Relaxed structures: Zr3SiN

In Zr3SiN, every N atom was replaced by P or As. Each began in the structure of Zr3SiN, and the atoms and the lattice relaxed within its symmetry.

Zr3SiN (Cmcm), relaxed in PBEsol:
{"group": "Cmcm", "cell": {"a": 3.424, "b": 11.042, "c": 8.57}, "sites": [["N", "4a", 0, 0, 0], ["Si", "4c", 0, 0.2531, 0.25], ["Zr", "4c", 0, 0.0579, 0.75], ["Zr", "8f", 0, 0.3693, 0.5521]]}

Zr3SiN (Cmcm), relaxed in HSE06:
{"group": "Cmcm", "cell": {"a": 3.447, "b": 11.103, "c": 8.573}, "sites": [["N", "4a", 0, 0, 0], ["Si", "4c", 0, 0.2538, 0.25], ["Zr", "4c", 0, 0.0589, 0.75], ["Zr", "8f", 0, 0.3691, 0.5528]]}

Zr3SiN (Cmcm), relaxed in HISS:
{"group": "Cmcm", "cell": {"a": 3.45, "b": 11.083, "c": 8.548}, "sites": [["N", "4a", 0, 0, 0], ["Si", "4c", 0, 0.254, 0.25], ["Zr", "4c", 0, 0.0593, 0.75], ["Zr", "8f", 0, 0.3687, 0.553]]}

Zr3SiP (Cmcm), relaxed in HSE06:
{"group": "Cmcm", "cell": {"a": 3.697, "b": 11.434, "c": 9.264}, "sites": [["P", "4a", 0, 0, 0], ["Si", "4c", 0, 0.2531, 0.25], ["Zr", "4c", 0, 0.0738, 0.75], ["Zr", "8f", 0, 0.3572, 0.5645]]}

Zr3SiP (Cmcm), relaxed in HISS:
{"group": "Cmcm", "cell": {"a": 3.692, "b": 11.432, "c": 9.243}, "sites": [["P", "4a", 0, 0, 0], ["Si", "4c", 0, 0.2532, 0.25], ["Zr", "4c", 0, 0.0739, 0.75], ["Zr", "8f", 0, 0.3574, 0.5647]]}

Zr3SiAs (Cmcm), relaxed in PBEsol:
{"group": "Cmcm", "cell": {"a": 3.683, "b": 12.18, "c": 9.049}, "sites": [["As", "4a", 0, 0, 0], ["Si", "4c", 0, 0.2506, 0.25], ["Zr", "4c", 0, 0.0916, 0.75], ["Zr", "8f", 0, 0.3489, 0.556]]}

Zr3SiAs (Cmcm), relaxed in HSE06:
{"group": "Cmcm", "cell": {"a": 3.721, "b": 12.378, "c": 8.986}, "sites": [["As", "4a", 0, 0, 0], ["Si", "4c", 0, 0.2489, 0.25], ["Zr", "4c", 0, 0.0958, 0.75], ["Zr", "8f", 0, 0.3492, 0.5532]]}

Zr3SiAs (Cmcm), relaxed in HISS:
{"group": "Cmcm", "cell": {"a": 3.721, "b": 12.392, "c": 8.945}, "sites": [["As", "4a", 0, 0, 0], ["Si", "4c", 0, 0.2485, 0.25], ["Zr", "4c", 0, 0.0967, 0.75], ["Zr", "8f", 0, 0.3492, 0.553]]}
